Relaxed point defects in ZnAl2O4 (Fd-3m)

Each is one defect in a periodic cell, named by the atoms that it adds and removes. Nearby atoms may have rearranged, and its site needn't be the most stable one. Unless it was free, the lattice is the bulk crystal's, which may come from another functional.

Al in place of one O atom (Al25O47Zn12, charge -2, atomic moments summing to 0.5 μB), loosely relaxed in r2SCAN:
84
Lattice="-8.0786 -4.0393 4.0393 -4.0393 4.0393 8.0786 -4.0393 8.0786 -4.0393" pbc="T T T"
Al -4.046 6.042 -1.994
Al -6.116 8.041 -1.98
O -5.936 6.127 -1.9
O -9.951 3.812 -0.212
O -4.124 6.156 -0.078
O -5.922 7.939 -0.083
Al -2.076 2.065 -0.034
Al -8.024 4.035 0.008
Al -5.992 6.037 -0.011
O -3.918 1.908 0.122
O -6.081 4.133 0.124
O -7.777 5.896 0.052
Zn -11.61 4.647 0.506
Zn -7.032 9.105 0.967
Zn -7.01 1.027 1.054
Al -10.327 5.832 1.789
O -3.907 0.121 1.923
O -10.219 1.93 1.896
O -2.114 1.901 1.886
O -7.841 4.116 1.886
O -6.11 5.951 1.92
Al -10.108 0.035 2.007
Al -5.985 4.046 2.006
Al -7.977 6.111 2.023
O -8.224 -0.055 2.088
Al -3.999 1.988 2.057
O -5.889 2.173 2.122
O -4.107 3.925 2.146
O -12.328 3.812 2.164
O -8.149 8.059 2.165
Zn -9.144 3.18 2.972
Zn -5.047 7.073 3.072
Zn -5.472 -1.434 3.621
O -8.354 -1.816 3.761
O -10.027 -0.054 3.891
O -4.144 2.16 3.942
O -5.9 3.966 3.919
Al -8.116 0.114 3.999
Al -6.075 2.102 4.001
Al -3.963 4.035 4.033
O -8.137 6.246 3.978
O -9.95 8.059 3.966
Al -8.073 8.12 4.042
O -6.242 0.3 4.079
O -8.001 2.049 4.114
Al -12.108 4.035 4.091
Al -10.092 6.111 4.139
O -6.171 8.222 4.156
O -7.954 10.026 4.161
O -10.229 4.116 4.275
O -12.063 5.896 4.338
Zn -7.08 5.034 5.036
Zn -11.062 1.027 5.105
Zn -11.149 9.105 5.083
O -8.036 0.3 5.874
O -6.197 1.997 5.919
O -7.958 8.222 5.943
Al -8.114 2.101 6.04
O -11.991 4.133 6.034
O -3.932 4.163 5.972
O -10.195 5.951 6.005
Al -14.096 8.041 5.999
Al -6.055 0.143 6.06
Al -10.11 4.046 6.131
Al -12.126 6.036 6.123
O -6.007 6.222 6.108
O -9.994 2.172 6.226
O -8.197 3.966 6.216
O -14.015 6.127 6.18
O -12.199 7.939 6.193
Zn -8.496 -1.434 6.645
Zn -5.07 3.009 7.047
Zn -9.042 7.074 7.068
O -8.174 2.16 7.971
O -9.969 3.925 8.008
O -12.193 6.156 7.991
Al -10.059 1.988 8.116
Al -14.109 6.042 8.069
O -10.192 0.121 8.209
O -11.994 1.908 8.197
Al -8.082 4.035 8.152
O -6.144 4.164 8.184
O -10.229 1.901 10.002
Al -12.149 2.064 10.039

Zn in place of one Al atom (Al51O104Zn27, charge -1), relaxed in r2SCAN:
182
Lattice="12.1179 4.0393 0 4.0393 0 12.1179 0 -12.1179 4.0393" pbc="T T T"
Al 6.056 2.017 0.002
Zn 9.082 1.012 1.013
O 1.904 -2.127 1.91
O 9.979 -2.135 1.906
O 4.159 0.087 1.874
O 12.233 0.126 1.912
Al 2.02 -4.033 2.025
Al 8.078 -2.017 2.017
Al 6.055 0.001 2.018
Al 12.114 2.023 2.026
O 3.926 -4.148 2.136
O 6.177 -1.906 2.136
O 7.963 -0.115 2.137
O 10.207 2.131 2.137
Zn 7.072 -5.049 3.032
Zn 3.029 -0.99 3.036
Zn 11.103 -1.005 3.025
O 6.181 -8.195 3.924
O 3.923 -5.934 3.923
O 11.991 -5.944 3.91
O 2.136 -4.15 3.925
O 10.205 -4.156 3.909
O 7.965 -1.904 3.921
O 6.178 -0.119 3.925
O 11.99 2.128 3.928
Al 8.079 -8.08 4.041
Al 2.016 -6.06 4.036
Al 10.094 -6.061 4.033
Al 4.041 -4.035 4.041
Al 12.106 -4.031 4.022
Al 6.06 -2.018 4.04
Al 8.075 0 4.041
Al 10.088 2.014 4.04
O 4.159 -10.244 4.127
O 1.873 -7.957 4.125
O 12.226 -2.123 4.145
O 9.984 -7.967 4.15
O 8.194 -6.177 4.152
O 5.946 -3.921 4.152
O 4.156 -2.129 4.153
O 1.869 0.087 4.162
O 9.979 0.112 4.156
O 8.192 1.897 4.159
Zn 0.986 -11.131 5.027
Zn 9.095 -3.025 5.04
Zn 5.043 1.021 5.048
Zn 5.04 -7.075 5.064
Zn 13.127 1.007 5.051
O 5.94 -10.22 5.939
O 8.196 -7.964 5.938
O 1.898 -6.176 5.936
O 9.987 -6.177 5.937
O 4.159 -3.919 5.938
O 12.203 -3.919 5.909
O 5.946 -2.13 5.942
O 8.194 0.112 5.946
O 9.984 1.9 5.945
Al 4.011 -10.113 6.047
O 3.868 -8.248 6.02
Al 2.004 -8.106 6.044
O 2.096 -10.021 6.139
Al 10.092 -8.082 6.059
Al 8.081 -6.057 6.06
Al 6.066 -4.037 6.061
Al 4.041 -2.021 6.059
Al 12.118 -2.022 6.053
Al 10.098 0 6.06
Al 14.132 4.036 6.057
O 11.99 -8.202 6.18
O 6.181 -5.937 6.175
O 7.975 -4.148 6.16
O 2.135 -1.911 6.175
O 10.212 -1.901 6.174
O 3.921 -0.122 6.18
O 12.001 -0.113 6.173
Zn 7.053 -9.085 7.077
Zn 3.039 -5.063 7.073
Zn 11.12 -5.05 7.064
Zn 7.072 -1.01 7.071
O 3.868 -10.14 7.912
O 1.977 -8.248 7.91
O 10.198 -8.203 7.965
O 7.995 -5.916 7.957
O 6.21 -4.128 7.956
O 3.924 -1.911 7.965
O 12.004 -1.897 7.96
O 10.216 -0.112 7.963
Al 2.002 -10.113 8.053
Zn 4.036 -8.078 8.078
Al 12.1 -8.088 8.09
Al 6.076 -6.046 8.104
Al 8.097 -4.031 8.068
Al 10.108 -2.015 8.079
Al 4.039 -0.005 8.077
Al 12.122 0.001 8.077
Al 14.137 2.017 8.077
O 6.099 -7.91 8.249
O 12.201 -6.203 8.2
O 4.211 -6.018 8.248
O 9.998 -3.915 8.194
O 8.207 -2.129 8.192
O 5.944 0.111 8.193
O 14.02 0.119 8.193
O 12.231 1.906 8.195
Zn 9.073 -7.069 9.092
Zn 5.054 -3.049 9.085
Zn 13.143 -3.032 9.083
Zn 9.093 1.009 9.093
O 12.223 -7.97 9.997
O 14.014 -6.182 9.982
O 5.981 -6.138 10.02
O 8.207 -3.916 9.979
O 9.991 -2.13 9.983
O 4.153 0.109 9.981
O 12.236 0.118 9.98
O 14.021 1.908 9.981
Al 8.078 -10.096 10.105
Al 6.072 -8.052 10.114
O 4.207 -7.91 10.138
Al 12.114 -6.062 10.096
Al 4.067 -6.045 10.112
Al 10.105 -4.036 10.099
Al 8.084 -2.022 10.094
Al 6.059 -0.006 10.093
Al 14.142 0.002 10.1
Al 12.119 2.019 10.099
O 6.18 -9.981 10.223
O 7.991 -8.199 10.249
O 10.208 -5.942 10.22
O 12 -4.155 10.219
O 3.921 -4.126 10.244
O 6.176 -1.911 10.209
O 14.257 -1.896 10.219
O 7.964 -0.124 10.206
O 10.218 2.135 10.212
Zn 3.033 -9.082 11.092
Zn 11.099 -9.09 11.112
Zn 7.091 -5.029 11.13
Zn 11.119 -1.005 11.106
Zn 15.149 3.025 11.105
O 7.969 -9.995 12.013
O 6.203 -8.199 12.034
O 14.253 -8.199 12.003
O 3.919 -5.912 12.031
O 12.001 -5.941 12.005
O 10.212 -4.152 12.007
O 7.965 -1.912 11.995
O 6.175 -0.125 11.991
O 14.242 -0.108 12.009
O 12.003 2.135 12.001
Al 6.061 -10.097 12.121
Al 8.088 -8.086 12.136
Al 10.101 -6.058 12.125
Al 4.032 -4.028 12.129
Al 12.117 -4.037 12.116
Al 6.06 -2.019 12.118
Al 14.14 -2.016 12.118
Al 8.087 -0.011 12.107
O 4.154 -10.223 12.234
O 9.989 -7.963 12.248
O 8.204 -6.174 12.248
O 5.944 -3.914 12.245
O 14.014 -3.922 12.233
O 4.155 -2.126 12.242
O 12.232 -2.134 12.234
O 9.994 0.11 12.228
Zn 5.049 -7.067 13.114
Zn 13.127 -7.07 13.118
Zn 9.089 -3.023 13.131
O 5.94 -10.22 14.027
O 8.201 -7.962 14.039
O 9.988 -6.173 14.031
O 12.228 -3.922 14.021
Al 4.035 -10.102 14.13
Al 10.103 -8.077 14.147
Al 8.082 -6.056 14.145
Al 14.132 -4.041 14.128
O 3.915 -8.196 14.238
O 6.176 -5.937 14.248
O 14.246 -5.946 14.245
O 12.008 -8.195 14.253
Zn 7.063 -9.092 15.163
